Relaxed structures: amorphous La0.6Si0.4O1.24N0.31 on 4H-SiC

The learned potential PET-MAD made the insulator by melting and quenching. DFT then relaxed each cell, the stacks only partly.

A periodic stack with two interfaces, and hydrogen caps where the channel is cut (C120H24La21N13O52Si134), relaxed in r2SCAN:
364
Lattice="9.2284 5.328 0 -9.2284 5.328 0 0 0 44.628" pbc="T T T"
Si -3.006 5.344 0.031
Si 3.077 5.297 0.002
Si -1.536 7.997 0.005
Si -4.581 7.966 0.115
Si 6.175 5.351 0.372
C -3.088 1.801 0.627
C -0.001 1.798 0.624
C 3.082 1.78 0.584
C -7.663 4.438 0.557
C 1.557 4.43 0.645
C -4.582 4.455 0.605
C -0.001 7.101 0.595
C 3.08 7.09 0.602
C -1.501 9.787 0.642
C -1.512 4.43 0.657
C 4.636 4.43 0.667
C -3.052 7.112 0.685
Si -3.078 1.789 2.544
Si 0.004 1.786 2.497
Si -7.679 4.44 2.471
Si -4.613 4.442 2.492
Si -1.528 4.435 2.512
Si 1.535 4.438 2.508
Si -6.155 7.096 2.494
Si -3.069 7.096 2.541
Si -0.001 7.099 2.491
Si 3.069 7.104 2.492
Si 4.612 4.438 2.575
Si -1.524 9.77 2.555
C -1.538 0.888 3.142
C 1.538 0.888 3.142
C -6.152 3.552 3.142
C -3.076 3.552 3.142
C 0 3.552 3.142
C 3.076 3.552 3.142
C 6.152 3.552 3.142
C -4.614 6.216 3.142
C -1.538 6.216 3.142
C 1.538 6.216 3.142
C 4.614 6.216 3.142
C 0 8.88 3.142
Si -1.538 0.888 5.036
Si 1.538 0.888 5.036
Si -6.152 3.552 5.036
Si -3.076 3.552 5.036
Si 0 3.552 5.036
Si 3.076 3.552 5.036
Si 6.152 3.552 5.036
Si -4.614 6.216 5.036
Si -1.538 6.216 5.036
Si 1.538 6.216 5.036
Si 4.614 6.216 5.036
Si 0 8.88 5.036
C -3.076 1.776 5.666
C 0 1.776 5.666
C 3.076 1.776 5.666
C -7.69 4.44 5.666
C -4.614 4.44 5.666
C -1.538 4.44 5.666
C 1.538 4.44 5.666
C 4.614 4.44 5.666
C 7.69 4.44 5.666
C -3.076 7.104 5.666
C 0 7.104 5.666
C 3.076 7.104 5.666
Si -3.076 1.776 7.554
Si 0 1.776 7.554
Si 3.076 1.776 7.554
Si -7.69 4.44 7.554
Si -4.614 4.44 7.554
Si -1.538 4.44 7.554
Si 1.538 4.44 7.554
Si 4.614 4.44 7.554
Si 7.69 4.44 7.554
Si -3.076 7.104 7.554
Si 0 7.104 7.554
Si 3.076 7.104 7.554
C 0 0 8.178
C -4.614 2.664 8.178
C -1.538 2.664 8.178
C 1.538 2.664 8.178
C 4.614 2.664 8.178
C -6.152 5.328 8.178
C -3.076 5.328 8.178
C 0 5.328 8.178
C 3.076 5.328 8.178
C 6.152 5.328 8.178
C -1.538 7.992 8.178
C 1.538 7.992 8.178
Si 0 0 10.071
Si -4.614 2.664 10.071
Si -1.538 2.664 10.071
Si 1.538 2.664 10.071
Si 4.614 2.664 10.071
Si -6.152 5.328 10.071
Si -3.076 5.328 10.071
Si 0 5.328 10.071
Si 3.076 5.328 10.071
Si 6.152 5.328 10.071
Si -1.538 7.992 10.071
Si 1.538 7.992 10.071
C -3.076 1.776 10.702
C 0 1.776 10.702
C 3.076 1.776 10.702
C -7.69 4.44 10.702
C -4.614 4.44 10.702
C -1.538 4.44 10.702
C 1.538 4.44 10.702
C 4.614 4.44 10.702
C 7.69 4.44 10.702
C -3.076 7.104 10.702
C 0 7.104 10.702
C 3.076 7.104 10.702
H -3.076 1.776 11.772
H 0 1.776 11.772
H 3.076 1.776 11.772
H -7.69 4.44 11.772
H -4.614 4.44 11.772
H -1.538 4.44 11.772
H 1.538 4.44 11.772
H 4.614 4.44 11.772
H 7.69 4.44 11.772
H -3.076 7.104 11.772
H 0 7.104 11.772
H 3.076 7.104 11.772
H -3.076 1.776 15.632
H 0 1.776 15.632
H 3.076 1.776 15.632
H -7.69 4.44 15.632
H -4.614 4.44 15.632
H -1.538 4.44 15.632
H 1.538 4.44 15.632
H 4.614 4.44 15.632
H 7.69 4.44 15.632
H -3.076 7.104 15.632
H 0 7.104 15.632
H 3.076 7.104 15.632
C -3.076 1.776 16.702
C 0 1.776 16.702
C 3.076 1.776 16.702
C -7.69 4.44 16.702
C -4.614 4.44 16.702
C -1.538 4.44 16.702
C 1.538 4.44 16.702
C 4.614 4.44 16.702
C 7.69 4.44 16.702
C -3.076 7.104 16.702
C 0 7.104 16.702
C 3.076 7.104 16.702
Si 0 0 17.333
Si -4.614 2.664 17.333
Si -1.538 2.664 17.333
Si 1.538 2.664 17.333
Si 4.614 2.664 17.333
Si -6.152 5.328 17.333
Si -3.076 5.328 17.333
Si 0 5.328 17.333
Si 3.076 5.328 17.333
Si 6.152 5.328 17.333
Si -1.538 7.992 17.333
Si 1.538 7.992 17.333
C 0 0 19.227
C -4.614 2.664 19.227
C -1.538 2.664 19.227
C 1.538 2.664 19.227
C 4.614 2.664 19.227
C -6.152 5.328 19.227
C -3.076 5.328 19.227
C 0 5.328 19.227
C 3.076 5.328 19.227
C 6.152 5.328 19.227
C -1.538 7.992 19.227
C 1.538 7.992 19.227
Si -3.076 1.776 19.85
Si 0 1.776 19.85
Si 3.076 1.776 19.85
Si -7.69 4.44 19.85
Si -4.614 4.44 19.85
Si -1.538 4.44 19.85
Si 1.538 4.44 19.85
Si 4.614 4.44 19.85
Si 7.69 4.44 19.85
Si -3.076 7.104 19.85
Si 0 7.104 19.85
Si 3.076 7.104 19.85
C -3.076 1.776 21.738
C 0 1.776 21.738
C 3.076 1.776 21.738
C -7.69 4.44 21.738
C -4.614 4.44 21.738
C -1.538 4.44 21.738
C 1.538 4.44 21.738
C 4.614 4.44 21.738
C 7.69 4.44 21.738
C -3.076 7.104 21.738
C 0 7.104 21.738
C 3.076 7.104 21.738
Si -1.538 0.888 22.368
Si 1.538 0.888 22.368
Si -6.152 3.552 22.368
Si -3.076 3.552 22.368
Si 0 3.552 22.368
Si 3.076 3.552 22.368
Si 6.152 3.552 22.368
Si -4.614 6.216 22.368
Si -1.538 6.216 22.368
Si 1.538 6.216 22.368
Si 4.614 6.216 22.368
Si 0 8.88 22.368
C -1.538 0.888 24.262
C 1.538 0.888 24.262
C -6.152 3.552 24.262
C -3.076 3.552 24.262
C 0 3.552 24.262
C 3.076 3.552 24.262
C 6.152 3.552 24.262
C -4.614 6.216 24.262
C -1.538 6.216 24.262
C 1.538 6.216 24.262
C 4.614 6.216 24.262
C 0 8.88 24.262
Si -3.069 1.775 24.892
Si 0.001 1.771 24.89
Si -4.615 4.45 24.885
Si -1.54 4.435 24.912
Si 1.534 4.444 24.854
Si 4.608 4.436 24.875
Si -6.156 7.095 24.89
Si -3.08 7.096 24.9
Si -0.011 7.114 24.919
Si 3.07 7.1 24.869
Si -1.542 9.764 24.89
Si 1.541 9.762 24.887
C 4.582 4.423 26.736
C 1.514 4.463 26.715
C 3.062 7.084 26.741
C 1.536 9.744 26.746
C -3.066 1.776 26.805
C 0.007 1.756 26.788
C 3.042 1.761 26.79
C -1.538 4.421 26.823
C 7.668 4.441 26.772
C -4.619 4.453 26.754
C -3.106 7.074 26.78
C -0.044 7.127 26.884
Si 1.527 2.694 27.304
Si 3.067 5.316 27.344
Si 4.602 7.997 27.256
Si 4.57 2.64 27.404
Si -6.177 5.311 27.439
Si -0.023 5.33 27.39
Si 6.106 5.308 27.387
Si -1.642 8.015 27.419
Si 0.012 10.611 27.388
Si -1.501 2.643 27.47
Si -3.081 5.299 27.484
Si 1.55 7.991 27.452
O 4.48 8.047 28.917
O 1.51 2.973 28.978
O 2.866 5.233 29.012
O 0.085 10.516 29.006
O -1.398 2.534 29.108
N 4.601 2.665 29.095
O -3.049 5.247 29.107
N 5.964 5.195 29.082
O 0.178 5.269 29.066
O -1.923 8.177 29.119
N -6.14 5.159 29.165
N 1.751 8.018 29.167
Si -6.075 3.516 29.564
Si 1.535 4.527 29.612
Si 5.82 3.64 29.698
La 6.148 7.019 30.379
La 0.773 1.34 30.62
La -0.052 8.582 30.596
La -4.479 6.2 30.655
O -5.506 3.362 31.123
O 1.439 4.368 31.206
O 5.625 3.511 31.33
N 8.124 5.214 31.51
O 2.799 1.664 32.15
O -0.705 2.398 32.298
La -1.008 4.91 32.303
O 1.52 9.512 32.38
O -2.906 6.256 32.475
Si 2.951 8.806 32.569
La 3.335 3.724 32.717
O -0.249 7.131 32.702
Si -1.43 0.972 32.758
O 6.165 6.653 32.79
O 2.933 7.333 33.281
La -2.132 8.64 33.277
O -5.328 4.393 33.504
N 8.279 5.543 34.184
O 5.025 3.2 34.333
O -2.533 4.117 34.259
La -7.706 5.87 34.336
O 2.096 2.826 34.583
N 0.105 4.665 34.623
La -4.109 6.096 34.606
La 5.042 7.69 34.568
La 0.95 7.082 34.708
Si -1.428 4.67 35.35
Si 1.429 4.007 35.451
N -1.834 6.333 35.511
O 2.492 5.235 35.628
O 1.908 9.045 35.73
Si 7.759 5.487 35.788
O 6.218 6.123 35.95
O -6.019 5.896 36.054
N -1.666 9.129 36.163
O -4.661 3.692 36.48
O -1.528 3.581 36.589
N -0.303 1.017 36.708
Si -6.132 4.391 36.704
Si -1.626 7.51 36.708
La 4.956 4.315 36.889
O 1.025 3.491 36.992
Si -0.358 2.6 37.348
O -0.155 7.281 37.388
O -2.968 7.288 37.726
O 3.977 6.189 37.757
La -3.419 2.267 38.237
O -6.668 4.29 38.209
La 0.247 9.684 38.21
La 1.786 6.033 38.347
O 6.293 5.079 38.678
O -0.873 2.656 38.863
Si -2.941 6.947 39.367
O -2.159 5.632 39.89
O -1.994 8.197 39.885
O -4.396 6.95 40.045
Si 6.966 4.553 40.077
O 2.363 4.814 40.099
O 1.363 7.582 40.106
O -4.208 2.735 40.208
N 8.532 5.101 40.243
O 1.692 1.273 40.541
La -0.418 1.993 41.245
La 3.058 2.907 41.244
N 5.764 4.631 41.316
La -4.047 4.684 41.447
La 3.524 6.597 41.393
La -0.422 6.659 41.458
La 1.431 9.818 41.454
Si -3.084 8.8 42.402
O -5.993 5.352 42.897
O 1.534 7.858 42.921
N -1.656 8.193 42.92
O 0.015 0.121 42.984
O -4.674 2.732 42.966
O -1.705 2.669 42.988
O 1.471 2.662 42.955
O 3.208 5.111 43.032
O 0.067 5.228 43.008
O -2.846 5.491 43.055
O -4.406 8.095 43.066
Si -6.101 5.332 44.539
Si 0.034 0.052 44.596
Si -4.636 2.686 44.587
Si -1.539 2.684 44.584
Si 1.522 2.679 44.569
Si 0.022 5.29 44.619
Si 1.542 7.959 44.56

A periodic stack with two interfaces, and hydrogen caps where the channel is cut (C120H24La21N13O52Si134), relaxed in r2SCAN:
364
Lattice="9.2284 5.328 0 -9.2284 5.328 0 0 0 44.2496" pbc="T T T"
Si -1.512 2.656 0.033
Si 1.544 2.667 0.074
Si 4.597 2.688 0.059
Si 3.05 5.328 0.09
C -1.541 9.756 0.53
C -3.09 1.792 0.584
C 0.007 1.764 0.625
C -4.619 4.4 0.622
C -7.658 4.471 0.56
C -6.15 7.095 0.639
C -3.11 7.055 0.582
C -0.054 7.117 0.57
C 3.032 7.099 0.639
C -1.532 4.419 0.667
C 1.513 4.442 0.661
C 4.624 4.467 0.666
Si -3.081 1.782 2.504
Si 0.004 1.773 2.517
Si -4.617 4.431 2.511
Si -1.536 4.437 2.528
Si 1.527 4.442 2.531
Si 4.62 4.447 2.534
Si -7.681 4.45 2.479
Si -6.152 7.096 2.523
Si -3.079 7.092 2.501
Si -0.015 7.107 2.485
Si 3.067 7.104 2.521
Si -1.534 9.76 2.475
C -1.538 0.888 3.142
C 1.538 0.888 3.142
C -6.152 3.552 3.142
C -3.076 3.552 3.142
C 0 3.552 3.142
C 3.076 3.552 3.142
C 6.152 3.552 3.142
C -4.614 6.216 3.142
C -1.538 6.216 3.142
C 1.538 6.216 3.142
C 4.614 6.216 3.142
C 0 8.88 3.142
Si -1.538 0.888 5.036
Si 1.538 0.888 5.036
Si -6.152 3.552 5.036
Si -3.076 3.552 5.036
Si 0 3.552 5.036
Si 3.076 3.552 5.036
Si 6.152 3.552 5.036
Si -4.614 6.216 5.036
Si -1.538 6.216 5.036
Si 1.538 6.216 5.036
Si 4.614 6.216 5.036
Si 0 8.88 5.036
C -3.076 1.776 5.666
C 0 1.776 5.666
C 3.076 1.776 5.666
C -7.69 4.44 5.666
C -4.614 4.44 5.666
C -1.538 4.44 5.666
C 1.538 4.44 5.666
C 4.614 4.44 5.666
C 7.69 4.44 5.666
C -3.076 7.104 5.666
C 0 7.104 5.666
C 3.076 7.104 5.666
Si -3.076 1.776 7.554
Si 0 1.776 7.554
Si 3.076 1.776 7.554
Si -7.69 4.44 7.554
Si -4.614 4.44 7.554
Si -1.538 4.44 7.554
Si 1.538 4.44 7.554
Si 4.614 4.44 7.554
Si 7.69 4.44 7.554
Si -3.076 7.104 7.554
Si 0 7.104 7.554
Si 3.076 7.104 7.554
C 0 0 8.178
C -4.614 2.664 8.178
C -1.538 2.664 8.178
C 1.538 2.664 8.178
C 4.614 2.664 8.178
C -6.152 5.328 8.178
C -3.076 5.328 8.178
C 0 5.328 8.178
C 3.076 5.328 8.178
C 6.152 5.328 8.178
C -1.538 7.992 8.178
C 1.538 7.992 8.178
Si 0 0 10.071
Si -4.614 2.664 10.071
Si -1.538 2.664 10.071
Si 1.538 2.664 10.071
Si 4.614 2.664 10.071
Si -6.152 5.328 10.071
Si -3.076 5.328 10.071
Si 0 5.328 10.071
Si 3.076 5.328 10.071
Si 6.152 5.328 10.071
Si -1.538 7.992 10.071
Si 1.538 7.992 10.071
C -3.076 1.776 10.702
C 0 1.776 10.702
C 3.076 1.776 10.702
C -7.69 4.44 10.702
C -4.614 4.44 10.702
C -1.538 4.44 10.702
C 1.538 4.44 10.702
C 4.614 4.44 10.702
C 7.69 4.44 10.702
C -3.076 7.104 10.702
C 0 7.104 10.702
C 3.076 7.104 10.702
H -3.076 1.776 11.772
H 0 1.776 11.772
H 3.076 1.776 11.772
H -7.69 4.44 11.772
H -4.614 4.44 11.772
H -1.538 4.44 11.772
H 1.538 4.44 11.772
H 4.614 4.44 11.772
H 7.69 4.44 11.772
H -3.076 7.104 11.772
H 0 7.104 11.772
H 3.076 7.104 11.772
H -3.076 1.776 15.632
H 0 1.776 15.632
H 3.076 1.776 15.632
H -7.69 4.44 15.632
H -4.614 4.44 15.632
H -1.538 4.44 15.632
H 1.538 4.44 15.632
H 4.614 4.44 15.632
H 7.69 4.44 15.632
H -3.076 7.104 15.632
H 0 7.104 15.632
H 3.076 7.104 15.632
C -3.076 1.776 16.702
C 0 1.776 16.702
C 3.076 1.776 16.702
C -7.69 4.44 16.702
C -4.614 4.44 16.702
C -1.538 4.44 16.702
C 1.538 4.44 16.702
C 4.614 4.44 16.702
C 7.69 4.44 16.702
C -3.076 7.104 16.702
C 0 7.104 16.702
C 3.076 7.104 16.702
Si 0 0 17.333
Si -4.614 2.664 17.333
Si -1.538 2.664 17.333
Si 1.538 2.664 17.333
Si 4.614 2.664 17.333
Si -6.152 5.328 17.333
Si -3.076 5.328 17.333
Si 0 5.328 17.333
Si 3.076 5.328 17.333
Si 6.152 5.328 17.333
Si -1.538 7.992 17.333
Si 1.538 7.992 17.333
C 0 0 19.227
C -4.614 2.664 19.227
C -1.538 2.664 19.227
C 1.538 2.664 19.227
C 4.614 2.664 19.227
C -6.152 5.328 19.227
C -3.076 5.328 19.227
C 0 5.328 19.227
C 3.076 5.328 19.227
C 6.152 5.328 19.227
C -1.538 7.992 19.227
C 1.538 7.992 19.227
Si -3.076 1.776 19.85
Si 0 1.776 19.85
Si 3.076 1.776 19.85
Si -7.69 4.44 19.85
Si -4.614 4.44 19.85
Si -1.538 4.44 19.85
Si 1.538 4.44 19.85
Si 4.614 4.44 19.85
Si 7.69 4.44 19.85
Si -3.076 7.104 19.85
Si 0 7.104 19.85
Si 3.076 7.104 19.85
C -3.076 1.776 21.738
C 0 1.776 21.738
C 3.076 1.776 21.738
C -7.69 4.44 21.738
C -4.614 4.44 21.738
C -1.538 4.44 21.738
C 1.538 4.44 21.738
C 4.614 4.44 21.738
C 7.69 4.44 21.738
C -3.076 7.104 21.738
C 0 7.104 21.738
C 3.076 7.104 21.738
Si -1.538 0.888 22.368
Si 1.538 0.888 22.368
Si -6.152 3.552 22.368
Si -3.076 3.552 22.368
Si 0 3.552 22.368
Si 3.076 3.552 22.368
Si 6.152 3.552 22.368
Si -4.614 6.216 22.368
Si -1.538 6.216 22.368
Si 1.538 6.216 22.368
Si 4.614 6.216 22.368
Si 0 8.88 22.368
C -1.538 0.888 24.262
C 1.538 0.888 24.262
C -6.152 3.552 24.262
C -3.076 3.552 24.262
C 0 3.552 24.262
C 3.076 3.552 24.262
C 6.152 3.552 24.262
C -4.614 6.216 24.262
C -1.538 6.216 24.262
C 1.538 6.216 24.262
C 4.614 6.216 24.262
C 0 8.88 24.262
Si 0.004 1.777 24.893
Si 3.072 1.779 24.858
Si -4.614 4.434 24.861
Si -1.53 4.443 24.912
Si 1.538 4.446 24.914
Si 4.617 4.444 24.903
Si 7.693 4.441 24.919
Si -3.07 7.102 24.873
Si 0.007 7.099 24.913
Si 3.072 7.098 24.908
Si 6.154 7.1 24.917
Si 1.536 9.762 24.891
C 3.074 1.784 26.712
C -4.621 4.424 26.721
C -3.058 7.097 26.732
C -3.067 1.774 26.839
C 0.023 1.788 26.766
C -1.518 4.447 26.83
C 4.63 4.447 26.809
C 1.55 4.457 26.82
C 0.02 7.098 26.82
C 3.074 7.091 26.812
C -1.513 9.77 26.841
C 1.544 9.758 26.797
Si -6.148 5.343 27.268
Si -4.604 7.977 27.326
Si 0.041 0.041 27.435
Si -1.497 2.661 27.424
Si 1.564 2.676 27.411
Si -3.095 5.314 27.358
Si -1.533 7.963 27.414
Si 4.597 7.998 27.407
Si 0.024 5.334 27.5
Si 3.093 5.318 27.467
Si 6.172 5.314 27.477
Si 1.551 7.986 27.463
O 1.61 2.714 29.029
O -6.035 5.447 28.952
N -4.641 7.815 29.024
O 0.159 0.132 29.068
O -1.417 2.635 29.057
N -3.341 5.338 29.061
O 3.133 5.302 29.137
O 6.159 5.268 29.148
O -1.533 7.859 29.052
O 1.589 8.008 29.137
O 4.501 8.048 29.05
O 0.05 5.4 29.187
Si -4.689 6.245 29.583
La -3.033 2.012 30.559
La -6.127 3.784 30.64
La 4.686 4.001 30.592
La -1.883 5.941 30.585
La -0.752 9.393 30.604
La 0.366 2.186 30.735
La 1.727 6.106 30.777
N -4.729 6.061 31.273
O 7.873 6.066 31.479
O -1.707 3.804 31.65
O -2.605 8.238 31.768
O -7.327 5.725 31.86
O 4.035 6.715 31.903
O 1.209 8.302 31.892
O 2.864 2.908 32.08
Si -5.978 6.627 32.27
O 0.88 5.321 33.068
La 1.334 9.658 33.736
La -1.591 3.862 33.884
La -3.143 7.667 33.851
O 0.231 2.187 33.97
N -5.729 6.482 33.958
O -5.604 3.789 34.207
La 4.399 6.831 34.3
O -3.383 5.343 34.422
Si 0.498 5.975 34.517
La 2.183 3.196 34.561
N -0.751 7.089 34.551
O -0.829 9.735 34.715
O -2.742 2.113 34.842
O 4.874 4.395 34.833
Si -4.967 5.2 34.85
O 1.919 6.598 35.184
O 0.169 4.662 35.472
Si -0.838 8.376 35.689
La -0.705 1.194 35.81
O 1.675 1.71 36.386
Si 5.312 4.062 36.416
O -5.178 5.279 36.443
N -2.444 8.423 36.431
N 0.612 8.556 36.638
Si 1.772 7.288 36.738
N 3.981 3.217 37.086
O 3.31 7.693 37.109
O 5.57 5.413 37.334
Si 2.569 2.359 37.602
O -1.122 2.263 37.744
O -2.728 4.607 37.775
O 1.378 6.162 37.829
La -0.437 4.632 38.044
La -3.663 6.574 38.177
O 1.608 3.476 38.282
La -3.197 2.5 38.436
La -6.652 4.366 38.449
O -6.159 6.593 38.707
La -1.386 9.374 38.723
La 3.349 5.144 38.811
O -1.309 7.153 39.161
O 0.617 10.173 39.483
O 7.349 6.146 40.163
O 2.607 7.389 40.219
N -4.745 3.986 40.329
O -1.211 3.962 40.337
N 5.939 3.906 40.377
O 2.814 3.76 40.504
O 4.902 6.512 40.456
O -3.861 6.574 40.745
La 0.308 1.526 40.802
Si 6.123 5.478 40.995
La 0.33 7.032 41.033
Si 3.957 7.826 41.021
Si -4.378 5.157 41.53
Si -3.414 8.002 41.533
Si -1.447 4.276 41.915
Si 3.042 3.647 42.051
O 0.082 0.174 42.544
N -2.995 4.873 42.513
N -0.203 5.265 42.51
O -5.685 5.421 42.537
O -1.974 7.893 42.451
O -1.346 2.754 42.621
N 4.497 2.892 42.593
O 6.158 5.489 42.598
O 4.318 7.854 42.6
O 1.423 8.052 42.626
O 1.756 2.756 42.655
O 3.005 5.154 42.697
Si -3.066 5.226 44.236
Si -9.201 5.34 44.151
Si -6.076 5.338 44.182
Si -0.028 5.324 44.21
Si 6.148 5.354 44.237
Si -1.629 7.966 44.157
Si 1.499 8.014 44.226
Si 4.547 7.959 44.233
